Relaxed structures: P2/c ZnWO4(010) on R-3m SrCN2(11-20)

3 cells of ZnWO4(010) on 2 of SrCN2(11-20), with [10-1] along [2-201]; the film is strained by +2.7% and −2.1% in the plane and −0.1% along its normal. The learned potential PET-MAD placed the film on the substrate, for up to three pairs of terminations. DFT then relaxed up to 6 Å on each side of the interface, with the rest of the substrate held and the rest of the film rigid, and the same atoms of each slab alone.

The interface (20 C, 40 N, 96 O, 20 Sr, 24 W and 24 Zn atoms), relaxed in r2SCAN+rVV10:
224
Lattice="2.71 6.2362 0 -8.356 6.2362 0 0 0 56" pbc="T T F"
Sr -1.385 3.13 7.54
N -6.584 5.555 7.48
N -1.051 5.555 7.48
C -5.571 6.248 7.451
C -0.038 6.248 7.451
N -4.557 6.94 7.459
N 0.976 6.94 7.459
Sr -4.208 9.366 7.54
Sr -8.345 6.241 9.261
Sr -2.812 6.241 9.261
N 0.255 2.61 9.374
C -4.164 3.121 9.368
N -3.051 3.634 9.351
N -2.568 8.847 9.374
C -6.987 9.357 9.368
N -5.873 9.87 9.351
N -6.709 5.734 11.32
N -1.176 5.734 11.32
C -5.587 6.236 11.309
C -0.054 6.236 11.309
N -4.464 6.739 11.308
N 1.069 6.739 11.308
Sr -1.409 3.118 11.361
Sr -4.232 9.355 11.361
Sr 0 0 13.313
N 0.232 2.61 13.313
C -4.178 3.118 13.313
C 1.355 3.118 13.313
N -3.055 3.626 13.313
Sr -2.823 6.236 13.313
N -2.591 8.846 13.313
N -5.878 9.863 13.313
Sr -1.411 3.118 15.289
N -6.712 5.728 15.289
N -1.179 5.728 15.289
C -5.59 6.236 15.289
C -0.057 6.236 15.289
N -4.467 6.744 15.289
N 1.066 6.744 15.289
Sr -4.235 9.354 15.289
Sr 0 0 17.265
N 0.232 2.61 17.265
C -4.178 3.118 17.265
C 1.355 3.118 17.265
N -3.055 3.626 17.265
Sr -2.823 6.236 17.265
N -2.591 8.846 17.265
N -5.878 9.863 17.265
Sr -1.411 3.118 19.241
N -6.712 5.728 19.241
N -1.179 5.728 19.241
C -5.59 6.236 19.241
C -0.057 6.236 19.241
N -4.467 6.744 19.241
N 1.066 6.744 19.241
Sr -4.235 9.354 19.241
C -7.005 9.342 21.148
N -5.895 9.865 21.127
N 0.237 2.585 21.175
N -3.038 3.594 21.213
Sr -2.87 6.218 21.205
Sr 2.671 6.229 21.209
N -2.587 8.847 21.316
C -1.455 9.338 21.271
N -4.755 6.694 23.011
C -5.838 6.122 23.149
Sr -1.256 3.209 23.201
C -0.164 6.383 23.248
N 0.965 6.871 23.184
Sr -4.407 9.249 23.197
N -6.918 5.553 23.279
N -1.277 5.862 23.323
N -6.853 9.642 24.347
N -3.429 3.667 24.448
C -1.658 9.289 24.893
Sr -3.25 6.159 25.006
C -6.97 8.64 25.045
Sr 2.245 5.786 25.11
N -2.653 8.685 25.363
N -7.116 7.594 25.674
O -1.109 1.117 27.055
O -4.798 6.694 27.102
O -4.676 9.622 27.121
O 1.271 4.701 27.225
O -2.462 5.37 27.253
O -3.284 2.69 27.367
Zn -2.649 9.048 27.367
Zn -6.81 7.169 27.52
Zn -0.581 5.029 27.82
W -2.043 1.902 28.304
W -5.791 10.268 28.311
W -3.779 5.947 28.364
O -7.451 5.631 28.645
O -0.936 3.412 28.745
O -4.903 4.469 28.676
O -2.878 7.638 28.78
O -6.723 8.667 28.771
O -0.339 6.606 28.854
O -5.155 6.595 29.897
O -4.536 9.756 29.912
O -0.737 1.375 29.971
O 1.254 4.528 29.971
O -2.606 5.536 30
O -0.599 8.705 30.062
W -6.206 5.07 30.336
W 0.272 2.936 30.393
W -1.624 7.195 30.417
Zn 1.577 6.083 31.213
Zn -4.861 8.173 31.169
Zn -2.961 4.029 31.261
O -0.884 3.696 31.517
O -5.058 4.304 31.465
O -7.374 5.813 31.455
O -0.491 6.371 31.545
O -2.841 7.905 31.524
O -6.889 8.423 31.501
O -0.884 1.183 32.895
O -3.2 2.692 32.893
O 1.392 4.771 32.893
O -2.765 5.34 32.895
O -5.082 6.849 32.893
O -4.647 9.498 32.895
Zn -0.688 5.051 33.185
Zn -7.162 7.13 33.185
Zn -2.57 9.208 33.185
W -2.044 1.935 34.029
W -3.926 6.093 34.029
W -5.808 10.25 34.029
O -1.021 3.505 34.44
O -4.949 4.524 34.434
O -0.357 6.603 34.434
O -2.903 7.663 34.44
O -6.831 8.682 34.434
O -4.785 11.82 34.44
O 1.275 4.544 35.647
O -5.199 6.623 35.647
O -0.607 8.702 35.647
O -0.771 1.406 35.651
O -2.653 5.564 35.651
O -4.535 9.721 35.651
W 0.252 2.975 36.057
W -6.222 5.053 36.057
W -1.63 7.132 36.057
Zn -2.983 4.013 36.901
Zn 1.609 6.092 36.901
Zn -4.865 8.171 36.901
O -0.904 3.729 37.196
O -5.06 4.302 37.19
O -7.378 5.807 37.196
O -0.468 6.381 37.19
O -2.786 7.886 37.196
O -6.942 8.459 37.19
O -0.884 1.183 38.576
O -3.2 2.692 38.574
O 1.392 4.771 38.574
O -2.765 5.34 38.576
O -5.082 6.849 38.574
O -4.647 9.498 38.576
Zn -0.688 5.051 38.866
Zn -7.162 7.13 38.866
Zn -2.57 9.208 38.866
W -2.044 1.935 39.71
W -3.926 6.093 39.71
W -5.808 10.25 39.71
O -1.021 3.505 40.121
O -4.949 4.524 40.115
O -0.357 6.603 40.115
O -2.903 7.663 40.121
O -6.831 8.682 40.115
O -4.785 11.82 40.121
O -0.771 1.406 41.332
O 1.275 4.544 41.328
O -2.653 5.564 41.332
O -5.199 6.623 41.328
O -0.607 8.702 41.328
O -4.535 9.721 41.332
W 0.252 2.975 41.738
W -6.222 5.053 41.738
W -1.63 7.132 41.738
Zn -2.983 4.013 42.582
Zn 1.609 6.092 42.582
Zn -4.865 8.171 42.582
O -0.904 3.729 42.877
O -5.06 4.302 42.871
O -7.378 5.807 42.877
O -0.468 6.381 42.871
O -2.786 7.886 42.877
O -6.942 8.459 42.871
O -0.873 1.171 44.244
O -3.212 2.7 44.244
O 1.38 4.779 44.244
O -2.755 5.329 44.244
O -5.094 6.858 44.244
O -4.637 9.486 44.244
Zn -0.687 5.05 44.565
Zn -7.161 7.129 44.565
Zn -2.569 9.207 44.565
W -2.043 1.933 45.355
W -3.925 6.091 45.355
W -5.808 10.248 45.355
O -1.037 3.491 45.798
O -4.936 4.537 45.793
O -0.344 6.616 45.793
O -2.919 7.648 45.798
O -6.818 8.695 45.793
O -4.801 11.806 45.798
O -0.729 1.411 46.988
O 1.228 4.538 46.987
O -2.611 5.569 46.988
O -5.246 6.617 46.987
O -0.654 8.696 46.987
O -4.493 9.726 46.988
W 0.249 2.976 47.49
W -6.225 5.055 47.49
W -1.633 7.133 47.49
Zn -2.99 4.014 48.039
Zn 1.602 6.093 48.039
Zn -4.872 8.172 48.039
O -1.04 3.615 48.541
O -4.935 4.414 48.539
O -7.514 5.694 48.541
O -0.342 6.493 48.539
O -2.922 7.773 48.541
O -6.817 8.571 48.539

The slab of R-3m SrCN2(11-20) alone (20 C, 40 N and 20 Sr atoms), relaxed in r2SCAN+rVV10:
80
Lattice="2.71 6.2362 0 -8.356 6.2362 0 0 0 30.72" pbc="T T F"
C -5.571 6.248 6.535
C -0.038 6.248 6.535
N -4.557 6.94 6.543
N 0.976 6.94 6.543
Sr -1.385 3.13 6.624
N -6.584 5.555 6.564
N -1.051 5.555 6.564
Sr -4.208 9.366 6.624
Sr -8.345 6.241 8.345
Sr -2.812 6.241 8.345
N -3.051 3.634 8.435
N -5.873 9.87 8.435
N 0.255 2.61 8.457
C -4.164 3.121 8.451
N -2.568 8.847 8.457
C -6.987 9.357 8.451
Sr -1.409 3.118 10.444
N -6.709 5.734 10.404
N -1.176 5.734 10.404
C -5.587 6.236 10.393
C -0.054 6.236 10.393
N -4.464 6.739 10.392
N 1.069 6.739 10.392
Sr -4.232 9.355 10.444
Sr 0 0 12.397
N 0.232 2.61 12.397
C -4.178 3.118 12.397
C 1.355 3.118 12.397
N -3.055 3.626 12.397
Sr -2.823 6.236 12.397
N -2.591 8.846 12.397
N -5.878 9.863 12.397
Sr -1.411 3.118 14.373
N -6.712 5.728 14.373
N -1.179 5.728 14.373
C -5.59 6.236 14.373
C -0.057 6.236 14.373
N -4.467 6.744 14.373
N 1.066 6.744 14.373
Sr -4.235 9.354 14.373
Sr 0 0 16.349
N 0.232 2.61 16.349
C -4.178 3.118 16.349
C 1.355 3.118 16.349
N -3.055 3.626 16.349
Sr -2.823 6.236 16.349
N -2.591 8.846 16.349
N -5.878 9.863 16.349
Sr -1.411 3.118 18.325
N -6.712 5.728 18.325
N -1.179 5.728 18.325
C -5.59 6.236 18.325
C -0.057 6.236 18.325
N -4.467 6.744 18.325
N 1.066 6.744 18.325
Sr -4.235 9.354 18.325
Sr 0.001 0.001 20.269
N 0.235 2.611 20.294
C -4.176 3.119 20.297
N -3.054 3.627 20.299
Sr -2.822 6.237 20.269
N -2.588 8.848 20.294
C -6.999 9.355 20.297
N -5.877 9.863 20.299
Sr -1.407 3.122 22.338
N -6.702 5.733 22.259
N -1.169 5.733 22.259
C -5.584 6.24 22.261
C -0.051 6.239 22.261
N -4.466 6.746 22.267
N 1.067 6.746 22.267
Sr -4.229 9.358 22.337
N 0.353 2.429 24.101
C -4.167 3.125 24.114
N -3.154 3.82 24.112
Sr -8.346 6.242 24.085
Sr -2.813 6.243 24.085
N -2.47 8.665 24.101
C -6.99 9.361 24.114
N -5.977 10.056 24.112

The strained slab of P2/c ZnWO4(010) alone (96 O, 24 W and 24 Zn atoms), relaxed in r2SCAN+rVV10:
144
Lattice="2.71 6.2362 0 -8.356 6.2362 0 0 0 34.56" pbc="T T F"
O -0.779 1.3 6.615
O -3.337 2.591 6.615
O 1.255 4.669 6.615
O -2.661 5.458 6.615
O -5.219 6.748 6.615
O -4.543 9.615 6.615
Zn -0.703 5.064 7.116
Zn -7.177 7.142 7.116
Zn -2.585 9.221 7.116
W -2.058 1.946 7.672
W -3.94 6.103 7.672
W -5.822 10.261 7.672
O -1.079 3.51 8.171
O -4.918 4.538 8.171
O -0.326 6.617 8.171
O -2.962 7.668 8.171
O -6.8 8.696 8.171
O -4.844 11.825 8.171
O -0.772 1.427 9.361
O 1.247 4.542 9.36
O -2.654 5.585 9.361
O -5.227 6.62 9.36
O -0.635 8.699 9.36
O -4.536 9.742 9.361
W 0.238 2.984 9.8
W -6.236 5.063 9.8
W -1.644 7.142 9.8
Zn -2.999 4.024 10.597
Zn 1.593 6.102 10.597
Zn -4.881 8.181 10.597
O -0.933 3.744 10.912
O -5.065 4.304 10.912
O -7.407 5.822 10.912
O -0.473 6.383 10.912
O -2.815 7.901 10.912
O -6.947 8.461 10.912
O -0.898 1.192 12.29
O -3.215 2.701 12.289
O 1.377 4.78 12.289
O -2.781 5.35 12.29
O -5.097 6.859 12.289
O -4.662 9.507 12.29
Zn -0.703 5.06 12.581
Zn -7.176 7.139 12.581
Zn -2.584 9.218 12.581
W -2.059 1.945 13.425
W -3.941 6.102 13.425
W -5.823 10.26 13.425
O -1.036 3.515 13.836
O -4.964 4.534 13.83
O -0.372 6.612 13.83
O -2.918 7.672 13.836
O -6.846 8.691 13.83
O -4.8 11.83 13.836
O -0.786 1.415 15.047
O 1.26 4.554 15.043
O -2.668 5.573 15.047
O -5.214 6.632 15.043
O -0.622 8.711 15.043
O -4.55 9.73 15.047
W 0.237 2.984 15.453
W -6.237 5.063 15.453
W -1.645 7.142 15.453
Zn -2.998 4.022 16.297
Zn 1.594 6.101 16.297
Zn -4.88 8.18 16.297
O -0.919 3.738 16.592
O -5.075 4.311 16.586
O -7.393 5.817 16.592
O -0.483 6.39 16.586
O -2.801 7.896 16.592
O -6.957 8.469 16.586
O -0.898 1.192 17.971
O -3.215 2.701 17.97
O 1.377 4.78 17.97
O -2.781 5.35 17.971
O -5.097 6.859 17.97
O -4.662 9.507 17.971
Zn -0.703 5.06 18.262
Zn -7.176 7.139 18.262
Zn -2.584 9.218 18.262
W -2.059 1.945 19.106
W -3.941 6.102 19.106
W -5.823 10.26 19.106
O -1.036 3.515 19.517
O -4.964 4.534 19.511
O -0.372 6.612 19.511
O -2.918 7.672 19.517
O -6.846 8.691 19.511
O -4.8 11.83 19.517
O -0.786 1.415 20.728
O 1.26 4.554 20.724
O -2.668 5.573 20.728
O -5.214 6.632 20.724
O -0.622 8.711 20.724
O -4.55 9.73 20.728
W 0.237 2.984 21.134
W -6.237 5.063 21.134
W -1.645 7.142 21.134
Zn -2.998 4.022 21.978
Zn 1.594 6.101 21.978
Zn -4.88 8.18 21.978
O -0.919 3.738 22.273
O -5.075 4.311 22.267
O -7.393 5.817 22.273
O -0.483 6.39 22.267
O -2.801 7.896 22.273
O -6.957 8.469 22.267
O -0.888 1.181 23.64
O -3.227 2.71 23.64
O 1.365 4.788 23.64
O -2.77 5.338 23.64
O -5.109 6.867 23.64
O -4.652 9.496 23.64
Zn -0.702 5.059 23.961
Zn -7.176 7.138 23.961
Zn -2.584 9.217 23.961
W -2.058 1.943 24.75
W -3.94 6.1 24.75
W -5.822 10.258 24.75
O -1.052 3.5 25.194
O -4.951 4.547 25.189
O -0.359 6.626 25.189
O -2.934 7.658 25.194
O -6.833 8.704 25.189
O -4.816 11.815 25.194
O -0.744 1.421 26.384
O 1.213 4.548 26.383
O -2.626 5.578 26.384
O -5.261 6.626 26.383
O -0.669 8.705 26.383
O -4.508 9.735 26.384
W 0.234 2.985 26.886
W -6.24 5.064 26.886
W -1.648 7.143 26.886
Zn -3.005 4.024 27.435
Zn 1.587 6.103 27.435
Zn -4.887 8.181 27.435
O -1.055 3.625 27.937
O -4.95 4.423 27.934
O -7.529 5.704 27.937
O -0.357 6.502 27.934
O -2.937 7.782 27.937
O -6.832 8.581 27.934
